Relaxed point defects in GeCu2Se2Te (Cc)

Each is one defect in a periodic cell, named by the atoms that it adds and removes. Nearby atoms may have rearranged, and its site needn't be the most stable one. Unless it was free, the lattice is the bulk crystal's, which may come from another functional.

One Se vacancy (Cu16Ge8Se15Te8, charge -2), loosely relaxed in r2SCAN+rVV10:
47
Lattice="5.7356 -6.0204 -6.5826 5.7356 6.0204 -6.5826 8.0658 -6.0204 6.6077" pbc="T T T"
Cu 13.789 -2.824 -10.018
Ge 10.269 -1.077 -9.894
Se 9.125 -3.089 -9.259
Se 12.55 -1.003 -9.113
Te 9.043 1.058 -8.95
Cu 9.661 -2.763 -7.039
Cu 16.075 -3.189 -6.7
Cu 12.418 -0.895 -6.701
Ge 12.737 -4.903 -6.578
Ge 9.066 0.994 -6.122
Te 7.724 -1.783 -5.885
Se 14.97 -5.086 -5.815
Ge 6.459 -4.638 -5.823
Se 11.576 -2.954 -5.808
Se 7.938 3.242 -5.82
Cu 4.477 1.015 -3.595
Cu 7.596 -5.009 -3.487
Cu 14.767 -5.013 -3.414
Cu 4.523 -2.964 -3.39
Cu 11.547 -2.888 -3.373
Ge 8.079 -1.283 -3.337
Cu 11.422 1.044 -3.301
Ge 11.485 -7.131 -3.214
Te 10.121 -4.887 -2.694
Se 3.454 -0.931 -2.652
Te 6.866 1.056 -2.688
Se 10.354 -0.993 -2.558
Se 10.258 -9.067 -2.515
Se 13.77 -7.014 -2.532
Se 13.772 -3.034 -2.516
Se 6.756 -3.086 -2.44
Cu 3.498 -1.278 -0.382
Cu 10.232 -1.022 -0.164
Cu 13.425 -7.103 -0.136
Cu 7.025 -3.15 -0.076
Cu 13.788 -2.975 -0.097
Ge 10.374 -4.876 0.041
Se 12.687 -4.967 0.626
Te 9.127 -7.123 0.725
Te 5.719 -1.091 0.7
Te 12.636 -0.863 0.732
Se 12.535 -9.105 0.83
Se 9.222 -2.939 0.804
Se 5.837 -4.946 0.876
Cu 9.148 -2.957 3.215
Ge 9.184 -7.043 3.41
Te 8.052 -4.903 4.368

One Te vacancy (Cu16Ge8Se16Te7, charge -2), loosely relaxed in r2SCAN+rVV10:
47
Lattice="5.7356 -6.0204 -6.5826 5.7356 6.0204 -6.5826 8.0658 -6.0204 6.6077" pbc="T T T"
Ge 10.378 -1.031 -9.754
Se 9.13 -2.991 -9.099
Se 12.673 -1.002 -9.112
Te 9.114 1.134 -9.071
Cu 9.45 -3.456 -6.842
Cu 12.432 -0.905 -6.717
Cu 5.844 2.952 -6.696
Ge 12.702 -4.899 -6.57
Ge 5.8 -4.861 -6.484
Ge 8.954 0.726 -6.284
Se 8.078 -5.009 -5.777
Se 14.981 -4.973 -5.817
Se 11.497 -2.924 -5.831
Se 11.399 1.018 -5.79
Se 8.063 3.019 -5.836
Ge 8.123 -1.29 -3.753
Cu 14.983 -8.919 -3.39
Cu 7.825 -4.957 -3.372
Cu 14.819 -4.974 -3.424
Cu 11.549 -2.821 -3.409
Cu 11.27 0.946 -3.397
Cu 4.452 1.064 -3.389
Cu 8.06 3.108 -3.438
Cu 4.691 -2.893 -3.343
Ge 11.531 -7.148 -3.17
Te 10.271 -4.867 -2.559
Te 6.896 0.995 -2.617
Se 10.288 -9.089 -2.5
Se 13.858 -6.984 -2.542
Se 13.763 -3.044 -2.5
Se 3.503 -0.971 -2.537
Se 10.276 -1.024 -2.516
Se 6.881 -2.992 -2.447
Cu 13.254 -6.995 -0.276
Cu 10.453 -9.096 -0.108
Cu 6.911 -3.177 -0.073
Cu 3.293 -1.008 -0.137
Cu 10.129 -0.999 -0.121
Ge 10.416 -4.862 0.118
Te 5.698 -1.107 0.75
Te 9.118 -7.099 0.754
Se 12.726 -4.968 0.797
Se 9.151 -2.963 0.804
Te 12.564 -1.077 0.764
Se 12.67 -8.928 0.85
Ge 9.275 -7.135 3.425
Te 7.951 -4.9 4.051

One Cu vacancy (Cu15Ge8Se16Te8, charge -1), loosely relaxed in r2SCAN+rVV10:
47
Lattice="5.7356 -6.0204 -6.5826 5.7356 6.0204 -6.5826 8.0658 -6.0204 6.6077" pbc="T T T"
Cu 13.825 -2.871 -9.992
Ge 10.347 -1.154 -9.788
Se 12.638 -0.989 -9.116
Te 9.103 1.119 -9.144
Se 9.149 -3.017 -9.014
Cu 16.129 -3.123 -6.708
Cu 12.392 -1.033 -6.691
Ge 5.796 -4.883 -6.468
Ge 12.685 -4.846 -6.473
Ge 9.188 1.104 -6.472
Se 8.067 -4.852 -5.871
Se 11.364 -3.006 -5.866
Te 8.088 -1.24 -5.885
Se 14.97 -5.016 -5.813
Se 11.497 1.022 -5.839
Se 8.007 3.098 -5.821
Cu 7.848 -5.027 -3.49
Cu 11.551 -2.88 -3.49
Cu 14.754 -5.033 -3.411
Cu 4.646 -2.866 -3.408
Cu 11.306 0.992 -3.441
Cu 4.356 1.061 -3.419
Ge 8.082 -1.139 -3.251
Ge 11.553 -7.154 -3.188
Te 10.271 -4.909 -2.561
Te 6.815 1.104 -2.577
Se 10.306 -9.085 -2.523
Se 13.837 -7.05 -2.507
Se 6.862 -3.062 -2.522
Se 13.738 -3.071 -2.512
Se 3.456 -0.984 -2.529
Se 10.363 -1.014 -2.538
Cu 13.728 -7.048 -0.072
Cu 6.947 -3.118 -0.13
Cu 13.859 -3.145 -0.106
Cu 10.146 -1.004 -0.14
Cu 3.224 -0.902 -0.11
Ge 10.417 -4.9 0.103
Te 9.093 -7.128 0.737
Te 5.681 -1.085 0.735
Te 12.566 -1.106 0.736
Se 12.602 -8.975 0.793
Se 12.712 -5.043 0.789
Se 9.169 -2.972 0.778
Cu 9.323 -2.911 3.176
Ge 9.241 -7.155 3.404
Te 7.976 -4.91 4.043

One Ge vacancy (Cu16Ge7Se16Te8, charge -4), loosely relaxed in r2SCAN+rVV10:
47
Lattice="5.7356 -6.0204 -6.5826 5.7356 6.0204 -6.5826 8.0658 -6.0204 6.6077" pbc="T T T"
Ge 10.297 -1.207 -9.947
Se 9.108 -3.095 -9.053
Se 12.572 -1.025 -9.135
Te 9.128 1.092 -9.133
Cu 12.438 -0.953 -6.748
Cu 9.281 -3.268 -6.626
Ge 9.162 1.117 -6.45
Ge 12.717 -4.895 -6.441
Te 7.936 -1.212 -5.867
Se 7.989 3.148 -5.868
Se 7.978 -5.013 -5.836
Se 15.017 -4.982 -5.83
Se 11.504 -2.927 -5.798
Se 11.494 1.013 -5.794
Cu 4.594 -2.879 -3.604
Cu 7.821 -5.047 -3.505
Cu 8.078 3.156 -3.46
Cu 14.769 -5.014 -3.424
Cu 11.535 -2.903 -3.383
Cu 4.392 1 -3.448
Cu 11.432 0.99 -3.376
Ge 11.536 -7.161 -3.173
Ge 8.083 -1.187 -3.201
Se 3.434 -1.035 -2.583
Se 10.289 -9.099 -2.533
Se 13.824 -7.021 -2.503
Te 10.205 -4.917 -2.544
Se 6.792 -3.097 -2.53
Se 13.769 -3.038 -2.514
Se 10.365 -0.999 -2.488
Te 6.835 1.101 -2.549
Cu 3.285 -0.869 -0.157
Cu 10.485 -9.082 -0.091
Cu 13.517 -7.123 -0.061
Cu 6.963 -3.146 -0.141
Cu 13.764 -2.973 -0.076
Cu 10.283 -1.023 -0.038
Ge 10.45 -4.864 0.133
Se 12.691 -9.195 0.661
Te 9.122 -7.103 0.69
Te 5.684 -1.136 0.742
Te 12.696 -0.802 0.714
Se 12.752 -4.986 0.767
Se 9.163 -2.949 0.815
Cu 9.184 -2.997 3.234
Ge 9.171 -7.032 3.371
Te 7.975 -4.972 4.333

One Ge vacancy (Cu16Ge7Se16Te8, charge -3, atomic moments summing to 0.8 μB), loosely relaxed in r2SCAN+rVV10:
47
Lattice="5.7356 -6.0204 -6.5826 5.7356 6.0204 -6.5826 8.0658 -6.0204 6.6077" pbc="T T T"
Ge 10.297 -1.201 -9.941
Se 9.103 -3.093 -9.066
Se 12.578 -1.03 -9.13
Te 9.13 1.096 -9.133
Cu 12.435 -0.968 -6.74
Cu 9.26 -3.282 -6.643
Ge 12.712 -4.891 -6.451
Ge 9.171 1.118 -6.451
Te 7.929 -1.195 -5.864
Se 7.99 3.138 -5.855
Se 7.968 -5.024 -5.847
Se 15.016 -4.978 -5.84
Se 11.475 -2.934 -5.803
Se 11.506 1.011 -5.787
Cu 4.601 -2.88 -3.605
Cu 7.824 -5.06 -3.499
Cu 4.388 1.001 -3.456
Cu 14.778 -5.018 -3.435
Cu 11.553 -2.883 -3.387
Cu 11.427 0.999 -3.372
Cu 8.09 3.149 -3.446
Ge 11.534 -7.162 -3.182
Ge 8.085 -1.179 -3.198
Te 10.22 -4.909 -2.567
Se 3.442 -1.036 -2.583
Te 6.821 1.103 -2.561
Se 10.301 -9.1 -2.513
Se 13.82 -7.018 -2.509
Se 6.798 -3.103 -2.543
Se 13.777 -3.046 -2.509
Se 10.37 -0.995 -2.489
Cu 3.29 -0.875 -0.157
Cu 10.493 -9.065 -0.075
Cu 13.521 -7.116 -0.068
Cu 6.969 -3.155 -0.145
Cu 13.77 -2.987 -0.071
Cu 10.285 -1.024 -0.044
Ge 10.422 -4.872 0.127
Se 12.708 -9.19 0.656
Te 9.11 -7.103 0.725
Te 5.686 -1.133 0.728
Te 12.696 -0.813 0.717
Se 12.719 -4.986 0.755
Se 9.165 -2.947 0.814
Cu 9.177 -2.994 3.236
Ge 9.172 -7.027 3.413
Te 7.975 -4.953 4.346

One interstitial Se atom (Cu16Ge8Se17Te8, charge -2), loosely relaxed in r2SCAN+rVV10:
49
Lattice="5.7356 -6.0204 -6.5826 5.7356 6.0204 -6.5826 8.0658 -6.0204 6.6077" pbc="T T T"
Cu 13.613 -2.69 -9.985
Ge 10.249 -1.013 -9.84
Te 8.845 1.129 -9.357
Se 9.137 -3.036 -9.121
Se 12.523 -0.892 -9.001
Se 10.58 1.291 -7.28
Cu 16.295 -3.377 -6.762
Cu 9.237 -3.029 -6.732
Cu 12.772 -1.12 -6.581
Ge 5.984 -4.883 -6.525
Ge 12.563 -4.892 -6.535
Te 7.887 -1.015 -5.931
Se 14.84 -4.993 -5.824
Se 11.443 -2.905 -5.825
Se 7.748 3.228 -5.788
Se 8.219 -4.941 -5.728
Ge 9.193 1.324 -5.382
Cu 10.818 1.125 -3.676
Cu 14.465 -5.001 -3.479
Cu 4.567 -2.895 -3.482
Cu 14.983 -8.943 -3.363
Cu 7.826 -4.99 -3.356
Cu 11.486 -2.825 -3.435
Cu 4.37 0.983 -3.431
Ge 8.007 -1.158 -3.32
Ge 11.46 -7.13 -3.163
Se 10.295 -0.95 -2.595
Te 6.783 1.141 -2.597
Se 10.143 -8.999 -2.484
Se 13.752 -7.044 -2.544
Te 10.242 -4.847 -2.516
Se 6.821 -3.001 -2.469
Se 13.684 -2.992 -2.543
Se 3.47 -1.02 -2.483
Cu 13.548 -7.008 -0.167
Cu 13.685 -3.094 -0.179
Cu 10.205 -0.801 -0.236
Cu 3.273 -0.985 -0.071
Cu 7.223 -3.017 -0.04
Ge 10.43 -4.854 0.16
Se 12.71 -9.025 0.737
Te 9.434 -7.28 0.744
Te 12.592 -1.004 0.698
Se 12.705 -5.007 0.78
Se 9.429 -2.784 0.81
Te 5.677 -1.165 0.757
Se 6.681 -5.058 1.143
Ge 9.266 -7.11 3.379
Te 7.902 -4.918 4.038

One interstitial Se atom (Cu16Ge8Se17Te8, charge -1, atomic moments summing to 0.8 μB), loosely relaxed in r2SCAN+rVV10:
49
Lattice="5.7356 -6.0204 -6.5826 5.7356 6.0204 -6.5826 8.0658 -6.0204 6.6077" pbc="T T T"
Cu 13.648 -2.716 -9.936
Ge 10.233 -1.017 -9.856
Te 8.849 1.145 -9.417
Se 9.128 -3.03 -9.101
Se 12.522 -0.884 -9.042
Se 10.547 1.211 -7.323
Cu 16.302 -3.349 -6.749
Cu 9.245 -3.009 -6.707
Cu 12.759 -1.111 -6.637
Ge 5.955 -4.87 -6.513
Ge 12.566 -4.877 -6.523
Te 7.887 -1.01 -5.873
Se 14.85 -4.983 -5.832
Se 8.202 -4.937 -5.761
Se 11.454 -2.884 -5.815
Se 7.789 3.214 -5.749
Ge 9.222 1.303 -5.409
Cu 10.911 1.08 -3.676
Cu 14.472 -5.011 -3.487
Cu 4.576 -2.836 -3.46
Cu 7.822 -4.979 -3.397
Cu 11.492 -2.852 -3.414
Cu 4.347 0.996 -3.43
Ge 7.976 -1.156 -3.265
Ge 11.465 -7.13 -3.168
Se 10.277 -0.98 -2.592
Te 6.754 1.141 -2.578
Se 10.171 -9.022 -2.489
Se 13.758 -7.045 -2.545
Te 10.226 -4.863 -2.52
Se 13.685 -3.021 -2.517
Se 3.428 -0.996 -2.479
Se 6.808 -3.021 -2.449
Cu 13.561 -6.995 -0.172
Cu 10.228 -0.789 -0.235
Cu 13.73 -3.126 -0.148
Cu 3.275 -0.992 -0.073
Cu 7.229 -2.98 -0.042
Ge 10.415 -4.846 0.158
Te 9.412 -7.267 0.74
Te 12.617 -1.02 0.683
Se 12.721 -8.998 0.754
Se 12.689 -5.012 0.785
Se 9.43 -2.769 0.808
Te 5.675 -1.151 0.757
Se 6.664 -5.043 1.073
Cu 9.247 -2.933 3.209
Ge 9.226 -7.127 3.375
Te 7.878 -4.906 4.038

One interstitial Te atom (Cu16Ge8Se16Te9, charge -2), loosely relaxed in r2SCAN+rVV10:
49
Lattice="5.7356 -6.0204 -6.5826 5.7356 6.0204 -6.5826 8.0658 -6.0204 6.6077" pbc="T T T"
Ge 10.41 -1.143 -9.759
Te 9.407 1.286 -9.153
Se 9.398 -3.231 -9.14
Se 12.685 -0.964 -9.142
Se 15.774 -3.283 -9.044
Cu 12.419 -0.921 -6.755
Cu 15.934 -3.294 -6.658
Cu 9.241 -3.114 -6.735
Ge 12.577 -4.944 -6.595
Ge 5.667 -4.888 -6.498
Ge 9.228 1.1 -6.523
Se 7.954 -4.961 -5.864
Se 11.46 -2.931 -5.881
Se 7.93 3.019 -5.859
Te 7.908 -1.129 -5.849
Se 11.49 1.049 -5.774
Se 14.849 -5.134 -5.736
Te 12.956 -7.517 -4.111
Cu 4.47 0.81 -3.602
Cu 7.796 -4.961 -3.474
Cu 11.536 -2.988 -3.491
Cu 7.953 3.146 -3.493
Cu 4.865 -2.634 -3.417
Cu 11.332 0.968 -3.374
Cu 15.074 -4.873 -3.334
Ge 8.323 -1.12 -3.225
Te 10.24 -5.063 -2.749
Te 6.846 1.043 -2.668
Se 13.742 -3.086 -2.576
Se 3.332 -1.002 -2.612
Se 6.993 -2.981 -2.477
Se 10.559 -1.088 -2.433
Se 14.805 -6.922 -2.1
Ge 11.501 -7.425 -2.022
Cu 13.231 -7.204 -0.341
Cu 2.803 -0.984 -0.304
Cu 13.814 -3.159 -0.191
Ge 10.427 -4.925 -0.142
Cu 6.824 -3.017 -0.057
Cu 10.151 -1.051 -0.068
Te 5.278 -0.97 0.42
Te 9.09 -7.129 0.66
Se 12.689 -5.078 0.654
Se 9.228 -3.114 0.735
Te 12.559 -1.154 0.765
Se 12.448 -9.057 0.872
Cu 9.53 -2.906 3.196
Ge 9.127 -7.121 3.287
Te 8.007 -4.827 4.016

One interstitial Te atom (Cu16Ge8Se16Te9, charge -1, atomic moments summing to 0.8 μB), loosely relaxed in r2SCAN+rVV10:
49
Lattice="5.7356 -6.0204 -6.5826 5.7356 6.0204 -6.5826 8.0658 -6.0204 6.6077" pbc="T T T"
Ge 10.388 -1.146 -9.769
Te 9.343 1.256 -9.166
Se 15.806 -3.252 -9.128
Se 9.369 -3.229 -9.132
Se 12.66 -0.973 -9.136
Cu 16.01 -3.207 -6.726
Cu 9.24 -3.104 -6.728
Cu 12.371 -0.947 -6.743
Ge 12.581 -4.918 -6.636
Ge 5.681 -4.907 -6.506
Ge 9.213 1.116 -6.513
Se 7.965 -4.961 -5.875
Se 7.939 3.054 -5.879
Se 14.886 -5.059 -5.84
Se 11.451 -2.954 -5.844
Te 7.949 -1.121 -5.765
Se 11.482 1.056 -5.795
Te 13.032 -7.288 -4.055
Cu 4.462 0.821 -3.584
Cu 7.799 -4.992 -3.495
Cu 7.952 3.168 -3.516
Cu 14.978 -4.983 -3.419
Cu 11.56 -3.017 -3.446
Cu 4.86 -2.721 -3.409
Cu 11.318 0.943 -3.398
Ge 8.289 -1.13 -3.166
Te 10.226 -5.06 -2.696
Te 6.851 1.058 -2.68
Se 13.765 -3.124 -2.568
Se 3.364 -1.031 -2.63
Se 6.995 -3.023 -2.478
Se 10.539 -1.102 -2.449
Ge 11.494 -7.404 -2.01
Se 14.836 -6.992 -2.038
Cu 13.219 -7.172 -0.322
Cu 2.869 -0.96 -0.319
Cu 13.819 -3.159 -0.18
Ge 10.383 -4.896 -0.087
Cu 10.159 -1.03 -0.086
Cu 6.86 -3.009 -0.049
Te 5.331 -0.98 0.419
Te 9.057 -7.118 0.653
Se 12.662 -5.061 0.664
Se 9.199 -3.056 0.766
Te 12.559 -1.157 0.763
Se 12.484 -9.064 0.865
Cu 9.473 -2.974 3.23
Ge 9.156 -7.17 3.279
Te 7.979 -4.895 4.01

One interstitial Ge atom (Cu16Ge9Se16Te8, charge +2), relaxed in r2SCAN+rVV10:
49
Lattice="5.7356 -6.0204 -6.5826 5.7356 6.0204 -6.5826 8.0658 -6.0204 6.6077" pbc="T T T"
Ge 10.316 -1.131 -9.812
Te 9.111 1.134 -9.171
Se 9.141 -3.076 -9.122
Se 12.575 -0.999 -9.023
Cu 9.286 -3.031 -6.759
Cu 16.142 -3.14 -6.672
Cu 12.448 -0.99 -6.61
Ge 5.705 -4.867 -6.535
Ge 12.718 -4.845 -6.475
Ge 9.293 1.078 -6.528
Se 8.034 -4.898 -5.929
Se 7.931 2.962 -5.876
Se 14.994 -5.018 -5.809
Se 11.445 -2.95 -5.791
Te 7.957 -1.089 -5.843
Se 11.553 1.039 -5.815
Ge 8.921 -7.005 -4.311
Cu 4.646 -2.885 -3.454
Cu 7.886 -4.959 -3.423
Cu 14.773 -5.025 -3.434
Cu 11.573 -2.817 -3.416
Cu 4.35 0.985 -3.448
Cu 11.32 0.992 -3.441
Cu 8.062 2.998 -3.345
Ge 8.12 -1.127 -3.202
Ge 11.621 -7.15 -3.14
Se 6.843 -3.041 -2.552
Se 3.464 -1.025 -2.55
Se 10.355 -9.127 -2.473
Se 13.892 -7.025 -2.493
Te 10.365 -4.835 -2.478
Se 13.759 -3.081 -2.522
Se 10.385 -0.981 -2.516
Te 6.747 1.038 -2.535
Cu 7.032 -3.19 -0.194
Cu 13.765 -3.134 -0.158
Cu 3.25 -1.02 -0.188
Cu 13.621 -7.005 -0.125
Cu 10.153 -1.001 -0.136
Ge 10.411 -4.879 0.186
Te 5.821 -1.134 0.717
Te 12.565 -1.108 0.733
Se 12.616 -8.944 0.775
Te 9.14 -7.126 0.757
Se 12.705 -5.019 0.795
Se 9.175 -2.941 0.801
Cu 9.274 -2.893 3.183
Ge 9.24 -7.162 3.408
Te 7.987 -4.906 4.017

One interstitial Ge atom (Cu16Ge9Se16Te8, charge +1, atomic moments summing to 0.7 μB), loosely relaxed in r2SCAN+rVV10:
49
Lattice="5.7356 -6.0204 -6.5826 5.7356 6.0204 -6.5826 8.0658 -6.0204 6.6077" pbc="T T T"
Ge 10.326 -1.132 -9.81
Te 9.154 1.158 -9.172
Se 9.183 -3.09 -9.109
Se 12.583 -1.006 -9.038
Cu 16.089 -3.166 -6.656
Cu 9.28 -3.034 -6.74
Cu 12.419 -0.986 -6.629
Ge 12.675 -4.884 -6.495
Ge 9.279 1.089 -6.528
Se 8.011 -4.9 -5.937
Se 7.92 2.981 -5.892
Se 14.948 -5.043 -5.792
Se 11.444 -2.96 -5.783
Te 7.961 -1.085 -5.823
Se 11.536 1.038 -5.793
Ge 9.047 -7.02 -4.309
Cu 4.366 0.975 -3.455
Cu 15.044 -8.91 -3.373
Cu 7.891 -4.995 -3.432
Cu 14.818 -5.024 -3.407
Cu 11.553 -2.854 -3.402
Cu 4.664 -2.843 -3.447
Cu 11.286 1.04 -3.41
Cu 8.044 3.015 -3.377
Ge 11.803 -7.173 -3.176
Ge 8.169 -1.137 -3.191
Se 6.87 -3.054 -2.577
Se 3.425 -1.012 -2.576
Te 6.773 1.036 -2.56
Se 10.301 -9.095 -2.45
Te 10.344 -4.866 -2.454
Se 13.753 -3.095 -2.529
Se 10.425 -0.98 -2.499
Se 14.087 -7.011 -2.355
Cu 7.03 -3.216 -0.212
Cu 13.749 -3.118 -0.163
Cu 3.195 -0.994 -0.221
Cu 10.14 -1.009 -0.13
Cu 13.603 -7.006 -0.035
Ge 13.756 -10.879 0.067
Ge 10.377 -4.866 0.159
Te 5.733 -1.152 0.522
Te 9.111 -7.12 0.741
Te 12.554 -1.093 0.74
Se 12.569 -8.953 0.784
Se 12.673 -4.996 0.791
Se 9.151 -2.938 0.827
Ge 9.2 -7.155 3.387
Te 7.971 -4.88 4.011

Se in place of one Cu atom (Cu15Ge8Se17Te8, charge +1), relaxed in r2SCAN+rVV10:
48
Lattice="5.7356 -6.0204 -6.5826 5.7356 6.0204 -6.5826 8.0658 -6.0204 6.6077" pbc="T T T"
Ge 10.487 -1.125 -9.748
Se 9.233 -3.056 -9.1
Se 12.748 -1.001 -9.063
Te 9.161 1.097 -9.126
Cu 9.211 -3.101 -6.716
Cu 16.134 -3.138 -6.685
Cu 12.463 -0.998 -6.693
Ge 12.606 -4.886 -6.497
Ge 9.17 1.112 -6.48
Ge 5.815 -4.897 -6.447
Te 7.871 -1.11 -5.9
Se 8.105 -5.001 -5.823
Se 11.427 -2.947 -5.823
Se 11.46 0.976 -5.829
Se 8.003 3.077 -5.795
Se 14.897 -4.927 -5.691
Cu 11.682 -3.015 -3.461
Cu 4.434 0.993 -3.462
Cu 11.361 1.091 -3.453
Cu 7.876 -5.027 -3.445
Cu 4.658 -2.882 -3.417
Cu 8.116 3.126 -3.41
Cu 15.085 -8.891 -3.283
Cu 14.796 -5.042 -3.285
Ge 11.551 -7.162 -3.19
Ge 8.064 -1.147 -3.247
Se 10.453 -1.034 -2.955
Te 6.842 1.113 -2.568
Se 10.313 -9.079 -2.489
Se 13.819 -7.043 -2.486
Te 10.286 -4.914 -2.55
Se 6.861 -3.09 -2.531
Se 13.818 -3.063 -2.462
Se 3.51 -0.994 -2.532
Se 9.531 -1.019 -0.534
Cu 6.848 -3.192 -0.16
Cu 3.245 -0.996 -0.155
Cu 13.531 -7.013 -0.116
Cu 13.859 -3.033 -0.05
Ge 10.443 -4.902 0.109
Te 5.644 -1.126 0.74
Se 12.609 -8.992 0.804
Te 9.129 -7.117 0.767
Se 12.718 -4.964 0.767
Te 12.595 -1.044 0.848
Se 8.988 -3.118 0.928
Ge 9.296 -7.134 3.425
Te 8.017 -4.902 4.075

Te in place of one Cu atom (Cu15Ge8Se16Te9, charge +1), loosely relaxed in r2SCAN+rVV10:
48
Lattice="5.7356 -6.0204 -6.5826 5.7356 6.0204 -6.5826 8.0658 -6.0204 6.6077" pbc="T T T"
Cu 13.852 -2.879 -9.985
Ge 10.512 -1.123 -9.68
Se 9.229 -3.055 -9.08
Te 9.157 1.1 -9.116
Se 12.775 -0.997 -9.014
Cu 9.179 -3.081 -6.699
Cu 16.14 -3.136 -6.691
Cu 12.456 -0.994 -6.645
Cu 5.797 2.971 -6.625
Ge 12.587 -4.876 -6.532
Ge 9.16 1.109 -6.474
Ge 5.813 -4.902 -6.416
Te 7.83 -1.099 -5.914
Se 11.461 1.01 -5.862
Se 8.108 -5.005 -5.817
Se 11.409 -2.958 -5.836
Se 8.011 3.083 -5.787
Se 14.865 -4.873 -5.673
Cu 11.725 -3.056 -3.486
Cu 4.423 1.002 -3.462
Cu 11.402 1.148 -3.489
Cu 7.887 -5.041 -3.441
Cu 4.642 -2.883 -3.419
Cu 14.787 -5.023 -3.261
Cu 15.07 -8.905 -3.228
Ge 11.551 -7.156 -3.202
Ge 8.071 -1.141 -3.234
Se 10.498 -1.017 -3.185
Te 10.29 -4.907 -2.556
Se 6.85 -3.101 -2.568
Te 6.832 1.128 -2.596
Se 10.315 -9.073 -2.491
Se 13.816 -7.035 -2.495
Se 3.511 -0.989 -2.531
Se 13.817 -3.048 -2.422
Te 9.593 -1.056 -0.63
Cu 6.854 -3.174 -0.209
Cu 3.247 -0.994 -0.155
Cu 13.503 -7.015 -0.133
Ge 10.432 -4.938 0.108
Te 5.647 -1.125 0.723
Se 12.6 -8.993 0.805
Te 9.127 -7.136 0.782
Se 12.701 -4.976 0.772
Te 12.637 -1.058 0.925
Se 8.962 -3.211 0.983
Ge 9.298 -7.137 3.434
Te 8.015 -4.921 4.12

Cu in place of one Se atom (Cu17Ge8Se15Te8, charge +1), loosely relaxed in r2SCAN+rVV10:
48
Lattice="5.7356 -6.0204 -6.5826 5.7356 6.0204 -6.5826 8.0658 -6.0204 6.6077" pbc="T T T"
Cu 13.812 -2.874 -9.962
Ge 10.31 -1.14 -9.832
Se 9.039 -3.08 -9.168
Se 12.599 -0.996 -9.131
Te 9.084 1.116 -9.131
Cu 9.305 -2.887 -6.846
Cu 12.424 -1.031 -6.701
Ge 12.693 -4.866 -6.527
Ge 9.267 1.118 -6.471
Ge 6.468 -4.952 -6.142
Se 14.994 -4.988 -5.817
Se 11.377 -2.99 -5.782
Te 7.851 -1.055 -5.847
Se 11.588 1.019 -5.801
Se 7.916 2.992 -5.78
Cu 8.918 -5.113 -5.643
Cu 7.663 -5.022 -3.555
Cu 4.615 -2.865 -3.458
Cu 4.345 1.019 -3.512
Cu 14.731 -5.017 -3.43
Cu 11.512 -2.886 -3.355
Cu 11.376 1.036 -3.415
Ge 11.465 -7.129 -3.17
Ge 8.075 -1.115 -3.197
Te 10.093 -4.889 -2.677
Se 3.398 -0.984 -2.612
Se 10.372 -0.959 -2.555
Te 6.753 1.12 -2.595
Se 10.294 -9.097 -2.513
Se 13.752 -7.011 -2.531
Se 6.818 -3.056 -2.53
Se 13.713 -3.08 -2.495
Cu 3.251 -1.264 -0.305
Cu 10.208 -0.955 -0.162
Cu 10.557 -9.197 -0.122
Cu 13.455 -7.066 -0.122
Cu 6.934 -3.078 -0.12
Cu 13.751 -3.121 -0.09
Ge 10.241 -4.864 0.084
Te 9.127 -7.201 0.721
Se 12.55 -5.011 0.706
Te 5.553 -1.014 0.728
Te 12.689 -0.972 0.747
Se 12.801 -9.152 0.792
Se 9.14 -2.853 0.79
Cu 9.119 -2.941 3.183
Ge 9.147 -7.128 3.385
Te 8.021 -4.942 4.251

Cu in place of one Se atom (Cu17Ge8Se15Te8, charge -1), loosely relaxed in r2SCAN+rVV10:
48
Lattice="5.7356 -6.0204 -6.5826 5.7356 6.0204 -6.5826 8.0658 -6.0204 6.6077" pbc="T T T"
Cu 13.857 -2.941 -9.761
Ge 10.335 -1.082 -9.725
Se 9.16 -3.096 -9.158
Se 12.665 -1.008 -9.168
Te 9.068 1.125 -8.974
Cu 9.321 -3.201 -6.778
Cu 12.392 -1.008 -6.782
Cu 16.139 -3.121 -6.674
Ge 5.782 -4.844 -6.504
Ge 12.733 -5.009 -6.41
Ge 8.965 1.412 -6.157
Te 8.03 -1.174 -5.915
Se 15.102 -5.062 -5.802
Se 8.051 -4.964 -5.81
Se 11.495 -2.991 -5.84
Se 11.435 0.967 -5.845
Cu 7.913 3.447 -5.599
Cu 11.314 0.912 -3.474
Cu 4.425 0.993 -3.541
Cu 14.819 -5.077 -3.431
Cu 7.848 -4.988 -3.414
Cu 4.629 -2.956 -3.406
Cu 11.582 -2.912 -3.444
Ge 11.487 -7.204 -3.252
Ge 8.072 -1.203 -3.301
Se 13.78 -7.054 -2.562
Te 10.278 -4.921 -2.573
Se 13.807 -3.09 -2.553
Se 10.353 -1.066 -2.553
Se 3.484 -1.004 -2.605
Te 6.822 1.021 -2.586
Se 10.334 -9.174 -2.497
Se 6.833 -3.07 -2.48
Cu 3.174 -0.873 -0.278
Cu 13.896 -3.015 -0.197
Cu 10.215 -1.043 -0.158
Cu 13.674 -7.033 -0.134
Cu 6.923 -3.198 -0.069
Ge 10.451 -4.862 0.09
Te 9.115 -7.09 0.691
Se 12.797 -4.963 0.694
Te 5.472 -1.225 0.68
Se 12.613 -8.949 0.798
Se 9.159 -2.955 0.752
Te 12.607 -1.078 0.772
Cu 9.269 -2.894 3.157
Ge 9.261 -7.154 3.348
Te 7.98 -4.923 4.015
